Relaxed structures from a DFT study of the aqueous oxidation of the Si-Si bond of SiH2(SiH3)-SiH3 (a cluster model of silicon) by HOCl; 3 further explicit waters, one-step oxidation

They can include metastable forms and fragments. Learned potentials proposed many of the starting structures.

The reactants' complex (1 Cl, 15 H, 4 O and 3 Si atoms, singlet), relaxed in B3LYP-D4 in a continuum of water:
23
pbc="F F F"
Si -1.823 1.112 1.907
Si -0.962 1.657 -0.207
Si -2.059 0.43 -1.882
O 1.036 -1.019 -1.759
Cl 1.223 -2.281 -2.887
O 0.21 -2.099 0.425
O 3.206 0.093 -0.328
O 1.764 -0.497 1.956
H -1.068 1.789 2.994
H -1.753 -0.357 2.128
H -3.249 1.527 1.996
H -1.177 3.11 -0.457
H 0.5 1.402 -0.237
H -1.418 0.616 -3.21
H -3.468 0.902 -1.98
H -2.084 -1.018 -1.556
H 0.659 -1.473 -0.92
H 0.709 -1.553 1.089
H -0.729 -1.937 0.602
H 2.538 -0.251 -0.959
H 3.249 1.044 -0.509
H 2.339 -0.963 2.583
H 2.356 -0.233 1.209

The products' complex (1 Cl, 15 H, 4 O and 3 Si atoms, singlet), relaxed in B3LYP-D4 in a continuum of water:
23
pbc="F F F"
Si -0.627 2.784 -0.994
Si -0.038 1.587 0.938
Si -2.604 0.072 1.788
O -1.083 0.285 1.13
Cl 3.664 -1.013 -1.651
O 2.28 -2.259 0.806
O -0.055 -1.9 -0.098
O 0.67 -1.079 -2.378
H 0.277 3.951 -1.162
H -2.031 3.263 -0.896
H -0.504 1.899 -2.184
H 1.322 1.01 0.829
H -0.124 2.432 2.157
H -2.923 -1.365 1.652
H -2.579 0.478 3.212
H -3.58 0.9 1.043
H -0.46 -1.137 0.394
H 2.819 -1.897 0.051
H 2.529 -3.194 0.878
H 0.168 -1.553 -1.058
H 0.874 -2.093 0.335
H 1.651 -0.99 -2.23
H 0.353 -0.179 -2.561
